Relaxed structures: Fm-3m SrF2(111) on R3c BaB2O4(11-20)

6 cells of SrF2(111) on 1 of BaB2O4(11-20), with [01-1] along [1-10-1]; the film is strained by +2.3% and +1.6% in the plane and −1.6% along its normal. The learned potential PET-MAD placed the film on the substrate, for up to three pairs of terminations. DFT then relaxed up to 6 Å on each side of the interface, with the rest of the substrate held and the rest of the film rigid, and the same atoms of each slab alone.

The interface (36 B, 18 Ba, 72 F, 72 O and 36 Sr atoms), relaxed in r2SCAN+rVV10:
234
Lattice="8.3411 0 0 -2.1514 10.797 0 0 0 50.4" pbc="T T F"
O 5.578 8.431 6.533
O -0.618 10.647 6.923
Ba -0.636 7.103 6.966
O 5.524 5.43 7.235
Ba 6.506 3.115 7.266
O 4.082 2.242 7.599
Ba 1.855 10.385 7.575
O 2.054 3.553 7.782
O 3.407 6.454 7.844
B 5.395 8.79 7.756
B 1.131 0.348 8.053
O 0.046 4.83 8.081
B 4.643 5.866 8.12
O 0.004 1.175 8.287
B 3.18 2.916 8.299
O 4.317 9.533 8.281
O 1.543 7.83 8.49
B 1.162 4.283 8.558
B 2.643 7.137 8.782
O 6.329 8.364 8.773
O 1.932 0.086 9.222
B -0.314 1.725 9.541
O 4.955 5.728 9.505
B 4.137 9.82 9.642
O 6.964 2.502 9.708
O 3.327 3.002 9.703
O 1.417 4.383 9.951
O 3.006 10.383 10.046
O 3.107 7.092 10.132
B 6.253 8.663 10.127
B 1.716 0.645 10.477
B 4.254 6.38 10.539
O 5.174 9.483 10.518
O 0.563 1.449 10.587
B 2.45 3.671 10.577
Ba -1.052 5.355 10.924
O -1.251 8.177 11.025
Ba 1.279 8.723 11.422
O 2.494 0.447 11.52
Ba 4.973 1.824 11.477
O 4.707 6.327 11.781
O 2.626 3.584 11.888
O 6.796 3.584 12.75
O 0.537 6.327 12.857
Ba 0.788 1.935 13.169
Ba 5.424 8.841 13.219
O 6.514 0.51 13.344
Ba 3.068 5.41 13.703
O 2.936 8.188 13.672
B 6.616 3.793 14.04
B 0.094 6.498 14.088
O 0.98 9.452 14.097
O 4.527 1.534 14.153
B 5.756 0.861 14.365
O -1.105 7.154 14.41
B 2.125 8.758 14.543
O -1.125 10.516 14.53
O 5.51 4.464 14.574
B 0.003 9.975 14.95
O 2.614 2.745 14.966
O 7.547 3.296 14.976
B 3.706 2.036 15.176
O 0.848 6.035 15.196
O 6.094 0.636 15.709
B 6.801 7.435 15.73
O 5.709 8.144 15.939
O 2.301 8.695 15.93
B 5.249 4.576 15.956
O 0.264 9.862 16.331
B 7.371 3.36 16.362
O 4.121 5.117 16.375
O 4.141 1.756 16.495
B 0.51 6.259 16.54
B 5.34 1.099 16.817
O 6.227 4.053 16.808
O -0.719 6.933 16.752
B 1.369 9.191 16.865
Ba 8.315 0.011 17.203
O -0.159 2.789 17.233
O 1.267 5.908 17.561
Ba 2.329 3.443 17.686
Ba 3.882 7.334 17.736
O 5.783 0.929 18.048
O 1.55 8.982 18.155
O 5.72 8.982 19.017
O 1.612 0.929 19.124
Ba -0.297 7.287 19.44
Ba 6.497 3.412 19.454
O 5.463 5.883 19.601
O 3.999 2.781 19.933
Ba 2.016 10.774 19.959
B 5.587 9.187 20.317
B 1.174 1.103 20.36
O 2.025 4.026 20.351
O 3.452 6.859 20.384
B 4.691 6.22 20.616
O -0.061 1.704 20.657
B 3.192 3.379 20.79
O -0.079 5.056 20.806
O 4.469 9.772 20.928
B 1.049 4.514 21.225
O 1.599 8.144 21.175
O 6.589 8.753 21.191
B 2.648 7.37 21.404
O 1.933 0.712 21.497
B 7.807 1.923 21.972
O 5.024 6.027 21.958
O 6.715 2.659 22.158
O 3.411 3.401 22.164
B 4.286 9.771 22.333
O 1.29 4.367 22.601
B 6.382 8.524 22.568
O 3.018 7.04 22.725
B 1.432 0.752 22.831
O 3.18 10.334 22.814
O 0.191 1.358 23.008
B 2.439 3.776 23.136
B 4.245 6.445 23.078
O 5.242 9.13 23.114
O -1.108 7.773 23.236
Ba 7.129 5.166 23.382
Ba 4.78 1.847 23.746
Ba 1.198 8.78 23.727
O 2.136 0.251 23.835
O 4.692 6.269 24.297
O 2.667 3.494 24.39
F 5.727 3.775 25.273
F 0.41 5.288 25.506
F 2.987 8.503 25.874
F 7.424 1.197 26.027
F -0.723 8.49 25.967
F 3.619 1.178 26.053
Sr 1.315 0.131 26.429
Sr 5.301 7.378 26.384
Sr 3.472 3.618 26.632
Sr 7.554 3.523 26.786
Sr 1.086 7.17 26.868
Sr 3.343 10.756 26.904
F 1.355 2.53 27.414
F 3.269 5.979 27.392
F 5.389 9.579 27.445
F -1.163 5.971 27.519
F 5.461 2.442 27.634
F 1.193 9.621 27.573
F 1.235 0.071 29.077
F 5.304 7.249 29.123
F 3.331 3.644 29.169
F 7.53 3.617 29.218
F 1.16 7.176 29.23
F 5.438 0.003 29.275
Sr 5.396 9.607 29.948
Sr 1.261 2.422 29.952
Sr 5.407 2.429 30.02
Sr -0.953 6.023 29.972
Sr 3.304 6.026 29.954
Sr 1.154 9.639 29.986
F 3.317 1.226 30.77
F 7.488 1.226 30.77
F 1.21 4.825 30.77
F 5.381 4.825 30.77
F -0.897 8.424 30.77
F 3.273 8.424 30.77
F 1.228 2.421 32.452
F 5.399 2.421 32.452
F -0.879 6.019 32.452
F 3.291 6.019 32.452
F 1.184 9.618 32.452
F 5.355 9.618 32.452
Sr 3.319 1.223 33.251
Sr 7.49 1.223 33.251
Sr 1.212 4.822 33.251
Sr 5.382 4.822 33.251
Sr -0.895 8.421 33.251
Sr 3.275 8.421 33.251
F 1.239 0.026 34.049
F 5.41 0.026 34.049
F 3.303 3.625 34.049
F 7.473 3.625 34.049
F 1.195 7.224 34.049
F 5.366 7.224 34.049
F 3.321 1.221 35.731
F 7.491 1.221 35.731
F 1.213 4.82 35.731
F 5.384 4.82 35.731
F -0.894 8.419 35.731
F 3.277 8.419 35.731
Sr 1.241 0.023 36.529
Sr 5.412 0.023 36.529
Sr 3.304 3.622 36.529
Sr 7.475 3.622 36.529
Sr 1.197 7.221 36.529
Sr 5.368 7.221 36.529
F 1.225 2.425 37.328
F 5.395 2.425 37.328
F -0.882 6.024 37.328
F 3.288 6.024 37.328
F 1.181 9.623 37.328
F 5.351 9.623 37.328
F 1.243 0.021 39.01
F 5.413 0.021 39.01
F 3.306 3.62 39.01
F 7.476 3.62 39.01
F 1.199 7.219 39.01
F 5.369 7.219 39.01
Sr 1.231 2.423 39.811
Sr 5.402 2.423 39.811
Sr -0.876 6.022 39.811
Sr 3.294 6.022 39.811
Sr 1.187 9.621 39.811
Sr 5.358 9.621 39.811
F 3.317 1.225 40.616
F 7.488 1.225 40.616
F 1.21 4.824 40.616
F 5.38 4.824 40.616
F -0.898 8.423 40.616
F 3.273 8.423 40.616
F 1.228 2.421 42.27
F 5.399 2.421 42.27
F -0.879 6.021 42.27
F 3.291 6.021 42.27
F 1.184 9.62 42.27
F 5.355 9.62 42.27
Sr 3.32 1.225 43.071
Sr 7.491 1.225 43.071
Sr 1.213 4.824 43.071
Sr 5.384 4.824 43.071
Sr -0.894 8.423 43.071
Sr 3.276 8.423 43.071
F 1.241 0.025 43.842
F 5.411 0.025 43.842
F 3.304 3.624 43.842
F 7.474 3.624 43.842
F 1.197 7.223 43.842
F 5.367 7.223 43.842

The strained slab of Fm-3m SrF2(111) alone (72 F and 36 Sr atoms), relaxed in r2SCAN+rVV10:
108
Lattice="8.3411 0 0 -2.1514 10.797 0 0 0 32" pbc="T T F"
F 3.306 1.221 7.05
F 1.199 4.82 7.049
F 5.365 4.82 7.046
F -0.908 8.417 7.049
F 3.26 8.418 7.05
F 7.476 1.219 7.05
Sr 1.226 0.021 7.82
Sr 5.396 0.022 7.82
Sr 3.289 3.622 7.819
Sr 7.461 3.619 7.823
Sr 1.181 7.219 7.819
Sr 5.352 7.218 7.818
F 1.208 2.422 8.623
F 5.381 2.422 8.623
F -0.899 6.02 8.622
F 3.274 6.021 8.624
F 1.166 9.619 8.623
F 5.336 9.621 8.622
F 1.229 0.02 10.274
F 5.4 0.02 10.274
F 3.293 3.619 10.274
F 7.463 3.619 10.276
F 1.185 7.218 10.274
F 5.355 7.218 10.274
Sr 1.211 2.421 11.082
Sr 5.381 2.421 11.081
Sr -0.897 6.02 11.081
Sr 3.274 6.019 11.082
Sr 1.167 9.618 11.081
Sr 5.337 9.619 11.081
F 3.303 1.223 11.882
F 7.474 1.223 11.882
F 1.196 4.822 11.882
F 5.366 4.822 11.882
F -0.911 8.421 11.882
F 3.259 8.421 11.882
F 1.214 2.418 13.564
F 5.384 2.418 13.564
F -0.894 6.017 13.564
F 3.277 6.017 13.564
F 1.17 9.616 13.564
F 5.34 9.616 13.564
Sr 3.305 1.22 14.363
Sr 7.475 1.22 14.363
Sr 1.198 4.819 14.363
Sr 5.368 4.819 14.363
Sr -0.91 8.418 14.363
Sr 3.261 8.418 14.363
F 1.225 0.023 15.161
F 5.396 0.023 15.161
F 3.288 3.622 15.161
F 7.459 3.622 15.161
F 1.181 7.221 15.161
F 5.352 7.221 15.161
F 3.306 1.218 16.843
F 7.477 1.218 16.843
F 1.199 4.817 16.843
F 5.37 4.817 16.843
F -0.908 8.416 16.843
F 3.262 8.416 16.843
Sr 1.227 0.021 17.642
Sr 5.397 0.021 17.642
Sr 3.29 3.62 17.642
Sr 7.461 3.62 17.642
Sr 1.183 7.219 17.642
Sr 5.353 7.219 17.642
F 1.21 2.423 18.44
F 5.381 2.423 18.44
F -0.897 6.022 18.44
F 3.274 6.022 18.44
F 1.166 9.621 18.44
F 5.337 9.621 18.44
F 1.228 0.019 20.122
F 5.399 0.019 20.122
F 3.292 3.618 20.122
F 7.462 3.618 20.122
F 1.184 7.217 20.122
F 5.355 7.217 20.122
Sr 1.217 2.42 20.923
Sr 5.387 2.42 20.923
Sr -0.89 6.019 20.923
Sr 3.28 6.019 20.923
Sr 1.173 9.618 20.923
Sr 5.343 9.618 20.923
F 3.303 1.223 21.728
F 7.473 1.223 21.728
F 1.195 4.822 21.728
F 5.366 4.822 21.728
F -0.912 8.421 21.728
F 3.259 8.421 21.728
F 1.214 2.419 23.382
F 5.384 2.419 23.382
F -0.893 6.018 23.382
F 3.277 6.018 23.382
F 1.17 9.617 23.382
F 5.34 9.617 23.382
Sr 3.306 1.223 24.183
Sr 7.477 1.223 24.183
Sr 1.199 4.822 24.183
Sr 5.369 4.822 24.183
Sr -0.908 8.421 24.183
Sr 3.262 8.421 24.183
F 1.226 0.022 24.954
F 5.397 0.022 24.954
F 3.289 3.621 24.954
F 7.46 3.621 24.954
F 1.182 7.22 24.954
F 5.353 7.22 24.954
